Relaxed structures: C2221 BaNb2O6(010) on C2/m AlNbO4(110)

1 cell of BaNb2O6(010) on 2 of AlNbO4(110), with [100] along [1-12]; the film is strained by +0.5% and −2.2% in the plane and +0.5% along its normal. The learned potential PET-MAD placed the film on the substrate, for up to three pairs of terminations. DFT then relaxed up to 6 Å on each side of the interface, with the rest of the substrate held and the rest of the film rigid, and the same atoms of each slab alone.

The interface (24 Al, 12 Ba, 48 Nb and 168 O atoms), relaxed in r2SCAN+rVV10:
252
Lattice="-4.4462 6.1866 0 -8.2298 -6.1866 0 0 0 53.76" pbc="T T F"
O -10.573 -0.026 7.095
O -4.235 -0.026 7.095
O -8.838 2.087 7.45
O -2.5 2.087 7.45
O -8.675 -1.704 7.567
O -2.337 -1.704 7.567
Al -8.878 0.165 7.74
Al -2.54 0.165 7.74
O -7.07 0.463 7.854
O -0.732 0.463 7.854
Nb -8.951 -3.448 8.018
Nb -7.06 2.739 8.018
O -7.184 -4.009 8.466
Nb -11.686 -0.088 8.549
Nb -5.348 -0.088 8.549
O -5.292 2.178 8.466
O -5.53 -1.879 8.804
O -3.638 4.307 8.804
Al -5.476 -3.663 9.039
Al -3.585 2.523 9.039
O -9.678 0.585 9.337
O -3.34 0.585 9.337
O -9.759 -3.369 9.665
O -7.867 2.817 9.665
O -11.825 0.338 10.598
O -5.487 0.338 10.598
O -5.599 -3.661 10.943
O -3.707 2.526 10.943
Al -9.973 0.57 11.194
Al -3.635 0.57 11.194
O -9.787 -1.235 11.449
O -3.448 -1.235 11.449
Nb -9.929 -3.009 11.585
Nb -8.037 3.178 11.585
O -8.211 0.881 11.727
O -1.873 0.881 11.727
O -8.25 -3.587 12.106
O -6.358 2.6 12.106
Nb -8.409 -5.885 12.275
Nb -6.518 0.302 12.275
O -6.652 -1.481 12.403
O -4.761 4.705 12.403
Al -6.505 -3.295 12.622
Al -4.613 2.892 12.622
O -10.84 0.944 12.842
O -4.502 0.944 12.842
O -4.657 -3.073 13.177
O -2.765 3.113 13.177
O -8.463 -5.494 14.196
O -6.572 0.693 14.196
O -6.726 -3.325 14.53
O -4.834 2.862 14.53
Al -11.061 0.914 14.751
Al -4.723 0.914 14.751
O -10.914 -0.9 14.969
O -4.576 -0.9 14.969
Nb -4.711 -2.683 15.097
Nb -2.819 3.504 15.097
O -9.316 1.206 15.267
O -2.978 1.206 15.267
O -9.362 -3.247 15.676
O -7.47 2.94 15.676
Nb -7.63 0.642 15.846
Nb -1.292 0.642 15.846
O -7.765 -1.141 15.973
O -5.873 5.046 15.973
Al -7.617 -2.955 16.192
Al -5.725 3.232 16.192
O -7.506 -4.903 16.412
O -5.614 1.284 16.412
O -5.769 -2.733 16.747
O -3.877 3.453 16.747
O -7.684 1.033 17.766
O -1.346 1.033 17.766
O -7.838 -2.984 18.101
O -5.947 3.202 18.101
Al -7.727 -4.932 18.321
Al -5.835 1.254 18.321
O -12.026 -0.559 18.54
O -5.688 -0.559 18.54
Nb -5.823 -2.343 18.667
Nb -3.931 3.844 18.667
O -10.429 1.546 18.837
O -4.091 1.546 18.837
O -10.474 -2.907 19.247
O -4.136 -2.907 19.247
Nb -8.742 0.982 19.416
Nb -2.404 0.982 19.416
O -8.877 -0.801 19.544
O -2.539 -0.801 19.544
Al -8.729 -2.615 19.762
Al -6.838 3.572 19.762
O -8.618 -4.563 19.983
O -6.727 1.624 19.983
O -6.881 -2.393 20.317
O -4.989 3.794 20.317
O -8.796 1.373 21.336
O -2.458 1.373 21.336
O -8.951 -2.644 21.671
O -7.059 3.542 21.671
Al -8.84 -4.592 21.891
Al -6.948 1.595 21.891
O -6.8 -0.219 22.11
O -0.462 -0.219 22.11
Nb -6.935 -2.003 22.238
Nb -5.043 4.184 22.238
O -7.107 -4.285 22.406
O -5.214 1.898 22.379
O -5.245 -2.574 22.788
O -3.352 3.62 22.81
Nb -9.872 1.313 22.972
Nb -3.538 1.324 22.959
O -10.006 -0.47 23.103
O -3.664 -0.461 23.05
Al -9.84 -2.275 23.33
Al -3.471 -2.259 23.264
O -7.851 1.913 23.537
O -1.507 1.991 23.571
O -8.001 -2.009 23.937
O -6.061 4.163 23.908
O -3.624 1.688 24.846
O -9.96 1.686 24.884
O -3.719 -2.316 25.078
O -10.086 -2.265 25.329
Al -8.072 1.891 25.404
Al -1.767 1.906 25.468
O -1.617 0.104 25.714
O -8.002 0.102 25.81
Nb -8.149 -1.691 25.878
O -6.331 2.248 25.89
Nb -6.223 4.51 25.915
O -8.222 -3.957 25.959
O -6.394 -2.157 26.373
Al -4.584 -1.963 26.533
Nb -4.643 1.66 26.546
Nb -6.522 -4.515 26.596
O -4.839 -0.169 26.614
O -4.548 3.976 26.597
O -11.081 -0.119 26.876
Al -10.994 -2.002 27.012
O -2.758 2.293 27.043
O -9.004 2.396 27.028
O -2.964 -1.696 27.469
O -9.112 -1.729 27.743
O -6.856 -3.741 28.347
O -5.221 1.724 28.387
O -3.06 3.936 29.111
Ba -5.682 -0.901 29.235
O -0.336 0.245 29.312
O -10.204 0.286 29.631
Ba -7.921 2.144 29.6
Nb -9.451 -1.696 29.716
O -5.74 3.819 29.708
O -3.019 1.002 29.758
Nb -7.16 -4.755 29.915
Nb -1.882 -0.602 29.946
Nb -4.2 2.524 29.855
O -8.836 -3.338 30.186
O -7.908 -0.677 30.474
O -5.933 -3.249 30.711
O -3.645 -1.504 30.654
O -5.651 1.172 30.767
O -10.007 -1.464 31.738
O -4.004 2.858 31.731
O -1.526 -0.491 31.77
O -7.434 -4.997 31.879
O -9.037 1.249 32.294
Nb -8.466 -0.494 32.446
O -6.854 2.927 32.383
Nb -6.215 -3.557 32.597
Nb -3.226 -1.605 32.562
Nb -5.373 1.439 32.63
O -7.605 -2.357 32.835
Ba -1.62 2.097 32.795
O -3.892 0.311 32.875
O -6.702 0.231 33.288
O -4.832 -2.305 33.361
Ba -3.881 5.115 33.412
O -6.384 -4.48 34.298
O -2.284 -1.406 34.277
O -9.175 -0.642 34.268
O -5.075 2.427 34.308
Ba -7.949 2.071 35.162
O -0.684 0.77 35.258
O -2.541 3.369 35.261
O -8.031 -2.77 35.731
O -3.42 0.723 35.744
Ba -5.724 -1.019 35.871
Nb -9.41 -1.537 35.977
Nb -2.036 -0.511 35.978
Nb -4.177 2.62 36.047
Nb -7.274 -4.668 36.05
O -10.986 -0.201 36.25
O -4.912 4.342 36.258
O -5.619 -3.667 36.791
O -3.288 -1.902 36.763
O -8.169 -0.144 36.759
O -5.837 1.619 36.795
O -7.726 -4.57 37.946
O -9.63 -1.909 37.936
O -1.822 -0.142 37.943
O -3.732 2.519 37.949
O -6.812 -1.85 38.453
O -4.642 -0.198 38.461
Nb -5.957 -3.77 38.716
Nb -3.229 -1.378 38.697
Nb -8.223 -0.67 38.697
Nb -5.495 1.724 38.715
Ba -3.833 5.163 38.852
O -9.77 0.694 38.979
O -6.136 3.443 38.99
O -4.42 -2.82 39.446
O -7.033 0.769 39.446
Ba -1.61 2.072 39.56
O -6.952 -3.736 40.42
O -8.607 -1.387 40.45
O -4.507 1.687 40.429
O -2.852 -0.667 40.46
Ba -5.717 -1.014 41.292
O -0.289 0.275 41.413
O -2.936 3.872 41.411
Ba -7.948 2.078 41.813
O -10.236 0.354 41.882
O -5.661 3.794 41.894
Nb -9.691 -1.444 42.141
Nb -1.768 -0.586 42.147
Nb -7.187 -4.384 42.224
Nb -4.273 2.35 42.226
O -8.721 -3.253 42.4
O -2.733 1.213 42.402
O -3.684 -1.577 42.921
O -7.765 -0.467 42.912
O -5.877 -3.3 42.979
O -5.58 1.26 42.976
O -7.444 -5.013 44.106
O -9.92 -1.461 44.057
O -1.531 -0.572 44.061
O -4.004 2.969 44.112
Nb -3.421 -1.502 44.74
Nb -8.027 -0.542 44.73
Ba -1.609 2.076 44.796
O -9.291 0.879 45.16
O -6.599 3.276 45.172
Nb -6.216 -3.899 45.252
O -7.652 -2.304 45.282
O -3.803 0.264 45.288
Nb -5.228 1.856 45.26
O -4.865 -2.443 45.482
O -6.587 0.404 45.478
Ba -3.837 5.168 45.525
O -7.014 -4.587 46.669
O -4.442 2.544 46.683

The strained slab of C2221 BaNb2O6(010) alone (12 Ba, 24 Nb and 72 O atoms), relaxed in r2SCAN+rVV10:
108
Lattice="-4.4462 6.1866 0 -8.2298 -6.1866 0 0 0 32" pbc="T T F"
O -6.351 -3.623 6.67
O -5.09 1.612 6.675
Ba -5.723 -1.006 7.805
O -8.474 -5.779 7.901
O -2.971 3.769 7.898
Nb -7.115 -4.313 8.099
O -10.13 0.297 8.077
Nb -4.327 2.304 8.104
O -5.759 3.88 8.084
O -8.495 -2.907 8.202
O -2.945 0.903 8.215
Nb -9.754 -1.478 8.617
Nb -1.688 -0.532 8.624
Ba -7.945 2.089 8.571
O -5.893 -3.195 9.243
O -5.551 1.184 9.248
O -3.587 -1.453 9.294
O -7.857 -0.555 9.29
O -7.468 -4.922 10.393
O -10.015 -1.549 10.44
O -1.429 -0.462 10.448
O -3.978 2.913 10.401
O -9.071 1.23 10.943
O -6.819 2.948 10.947
Nb -6.17 -3.814 11.138
Nb -5.278 1.804 11.139
Nb -3.329 -1.441 11.209
Nb -8.119 -0.567 11.206
O -7.553 -2.376 11.463
O -3.891 0.367 11.47
Ba -1.606 2.089 11.529
O -4.818 -2.303 11.925
O -6.629 0.292 11.926
Ba -3.825 5.185 12.076
O -6.381 -4.464 12.94
O -2.281 -1.39 12.919
O -9.172 -0.626 12.91
O -5.072 2.443 12.95
Ba -7.946 2.088 13.804
O -0.681 0.786 13.9
O -2.538 3.385 13.903
O -8.028 -2.754 14.373
O -3.417 0.739 14.386
Ba -5.721 -1.003 14.514
Nb -9.407 -1.521 14.619
Nb -2.033 -0.494 14.62
Nb -7.272 -4.652 14.693
Nb -4.174 2.636 14.689
O -10.983 -0.184 14.892
O -4.91 4.358 14.9
O -5.617 -3.651 15.433
O -3.285 -1.886 15.405
O -8.166 -0.128 15.401
O -5.834 1.635 15.437
O -7.723 -4.553 16.588
O -9.627 -1.893 16.578
O -1.819 -0.126 16.585
O -3.729 2.535 16.591
O -6.81 -1.834 17.095
O -4.639 -0.182 17.103
Nb -3.226 -1.362 17.338
Nb -8.22 -0.654 17.339
Nb -5.954 -3.754 17.358
Nb -5.492 1.74 17.357
Ba -3.83 5.179 17.494
O -9.768 0.71 17.621
O -6.134 3.459 17.633
O -4.417 -2.804 18.088
O -7.03 0.785 18.088
Ba -1.607 2.088 18.202
O -6.949 -3.72 19.062
O -8.604 -1.371 19.092
O -2.849 -0.65 19.102
O -4.505 1.703 19.071
Ba -5.714 -0.998 19.934
O -0.286 0.291 20.055
O -2.933 3.888 20.053
O -10.234 0.37 20.524
Ba -7.945 2.094 20.455
O -5.658 3.81 20.536
Nb -9.688 -1.428 20.783
Nb -1.765 -0.57 20.789
Nb -7.184 -4.367 20.866
Nb -4.27 2.367 20.868
O -8.719 -3.237 21.042
O -2.73 1.229 21.044
O -5.874 -3.284 21.621
O -3.681 -1.561 21.563
O -7.762 -0.451 21.554
O -5.577 1.276 21.618
O -7.441 -4.997 22.748
O -9.918 -1.445 22.699
O -1.528 -0.556 22.703
O -4.002 2.986 22.755
Nb -3.418 -1.486 23.382
Nb -8.025 -0.526 23.372
Ba -1.606 2.093 23.438
O -9.288 0.895 23.802
O -6.596 3.292 23.814
Nb -6.213 -3.883 23.894
O -7.649 -2.288 23.924
O -3.8 0.28 23.93
Nb -5.226 1.872 23.902
O -4.862 -2.427 24.124
O -6.584 0.421 24.12
Ba -3.834 5.184 24.167
O -7.011 -4.571 25.311
O -4.439 2.56 25.325
